Relaxed structures: Sc3InO

A uniaxial stress strained Sc3InO along [111]. Positive strain is tensile. Indices refer to the conventional cell of the ordered crystal (Pm-3m). The atoms and the rest of the lattice relaxed, so that the only stress is the imposed one.

Sc3InO (Pm-3m), relaxed in r2SCAN (VASP):
{"group": "Pm-3m", "cell": {"a": 4.443}, "sites": [["In", "1a", 0, 0, 0], ["O", "1b", 0.5, 0.5, 0.5], ["Sc", "3c", 0, 0.5, 0.5]]}

Sc3InO (Pm-3m), relaxed in LAK (VASP):
{"group": "Pm-3m", "cell": {"a": 4.503}, "sites": [["In", "1a", 0, 0, 0], ["O", "1b", 0.5, 0.5, 0.5], ["Sc", "3c", 0, 0.5, 0.5]]}

Sc3InO (Pm-3m), relaxed in OFR2 (VASP):
{"group": "Pm-3m", "cell": {"a": 4.411}, "sites": [["In", "1a", 0, 0, 0], ["O", "1b", 0.5, 0.5, 0.5], ["Sc", "3c", 0, 0.5, 0.5]]}

Sc3InO (Pm-3m), +0.5% uniaxial strain along [111], relaxed in r2SCAN (VASP):
{"group": "R-3m", "cell": {"a": 6.277, "c": 7.735}, "sites": [["In", "3a", 0, 0, 0], ["O", "3b", 0, 0, 0.5], ["Sc", "9e", 0, 0.5, 0]]}

Sc3InO (Pm-3m), +0.5% uniaxial strain along [111], relaxed in PBEsol (VASP):
{"group": "R-3m", "cell": {"a": 6.211, "c": 7.654}, "sites": [["In", "3a", 0, 0, 0], ["O", "3b", 0, 0, 0.5], ["Sc", "9e", 0, 0.5, 0]]}

Sc3InO (Pm-3m), +0.5% uniaxial strain along [111], relaxed in LAK (VASP):
{"group": "R-3m", "cell": {"a": 6.361, "c": 7.839}, "sites": [["In", "3a", 0, 0, 0], ["O", "3b", 0, 0, 0.5], ["Sc", "9e", 0, 0.5, 0]]}

Sc3InO (Pm-3m), +0.5% uniaxial strain along [111], relaxed in OFR2 (VASP):
{"group": "R-3m", "cell": {"a": 6.232, "c": 7.679}, "sites": [["In", "3a", 0, 0, 0], ["O", "3b", 0, 0, 0.5], ["Sc", "9e", 0, 0.5, 0]]}

Sc3InO (Pm-3m), +1% uniaxial strain along [111], relaxed in r2SCAN (VASP):
{"group": "R-3m", "cell": {"a": 6.27, "c": 7.773}, "sites": [["In", "3a", 0, 0, 0], ["O", "3b", 0, 0, 0.5], ["Sc", "9e", 0, 0.5, 0]]}

Sc3InO (Pm-3m), +1% uniaxial strain along [111], relaxed in PBEsol (VASP):
{"group": "R-3m", "cell": {"a": 6.205, "c": 7.692}, "sites": [["In", "3a", 0, 0, 0], ["O", "3b", 0, 0, 0.5], ["Sc", "9e", 0, 0.5, 0]]}

Sc3InO (Pm-3m), +1% uniaxial strain along [111], relaxed in LAK (VASP):
{"group": "R-3m", "cell": {"a": 6.354, "c": 7.878}, "sites": [["In", "3a", 0, 0, 0], ["O", "3b", 0, 0, 0.5], ["Sc", "9e", 0, 0.5, 0]]}

Sc3InO (Pm-3m), +1% uniaxial strain along [111], relaxed in OFR2 (VASP):
{"group": "R-3m", "cell": {"a": 6.225, "c": 7.717}, "sites": [["In", "3a", 0, 0, 0], ["O", "3b", 0, 0, 0.5], ["Sc", "9e", 0, 0.5, 0]]}

Sc3InO (Pm-3m), +1.5% uniaxial strain along [111], relaxed in r2SCAN (VASP):
{"group": "R-3m", "cell": {"a": 6.263, "c": 7.812}, "sites": [["In", "3a", 0, 0, 0], ["O", "3b", 0, 0, 0.5], ["Sc", "9e", 0, 0.5, 0]]}

Sc3InO (Pm-3m), +1.5% uniaxial strain along [111], relaxed in PBEsol (VASP):
{"group": "R-3m", "cell": {"a": 6.198, "c": 7.73}, "sites": [["In", "3a", 0, 0, 0], ["O", "3b", 0, 0, 0.5], ["Sc", "9e", 0, 0.5, 0]]}

Sc3InO (Pm-3m), +1.5% uniaxial strain along [111], relaxed in LAK (VASP):
{"group": "R-3m", "cell": {"a": 6.346, "c": 7.917}, "sites": [["In", "3a", 0, 0, 0], ["O", "3b", 0, 0, 0.5], ["Sc", "9e", 0, 0.5, 0]]}

Sc3InO (Pm-3m), +1.5% uniaxial strain along [111], relaxed in OFR2 (VASP):
{"group": "R-3m", "cell": {"a": 6.218, "c": 7.755}, "sites": [["In", "3a", 0, 0, 0], ["O", "3b", 0, 0, 0.5], ["Sc", "9e", 0, 0.5, 0]]}

Sc3InO (Pm-3m), +1.5% uniaxial strain along [111], other dimensions held, relaxed in r2SCAN (VASP):
{"group": "R-3m", "cell": {"a": 6.284, "c": 7.812}, "sites": [["In", "3a", 0, 0, 0], ["O", "3b", 0, 0, 0.5], ["Sc", "9e", 0, 0.5, 0]]}

Sc3InO (Pm-3m), +1.5% uniaxial strain along [111], other dimensions held, relaxed in PBEsol (VASP):
{"group": "R-3m", "cell": {"a": 6.218, "c": 7.73}, "sites": [["In", "3a", 0, 0, 0], ["O", "3b", 0, 0, 0.5], ["Sc", "9e", 0, 0.5, 0]]}

Sc3InO (Pm-3m), +1.5% uniaxial strain along [111], other dimensions held, relaxed in LAK (VASP):
{"group": "R-3m", "cell": {"a": 6.369, "c": 7.917}, "sites": [["In", "3a", 0, 0, 0], ["O", "3b", 0, 0, 0.5], ["Sc", "9e", 0, 0.5, 0]]}

Sc3InO (Pm-3m), +1.5% uniaxial strain along [111], other dimensions held, relaxed in OFR2 (VASP):
{"group": "R-3m", "cell": {"a": 6.239, "c": 7.755}, "sites": [["In", "3a", 0, 0, 0], ["O", "3b", 0, 0, 0.5], ["Sc", "9e", 0, 0.5, 0]]}
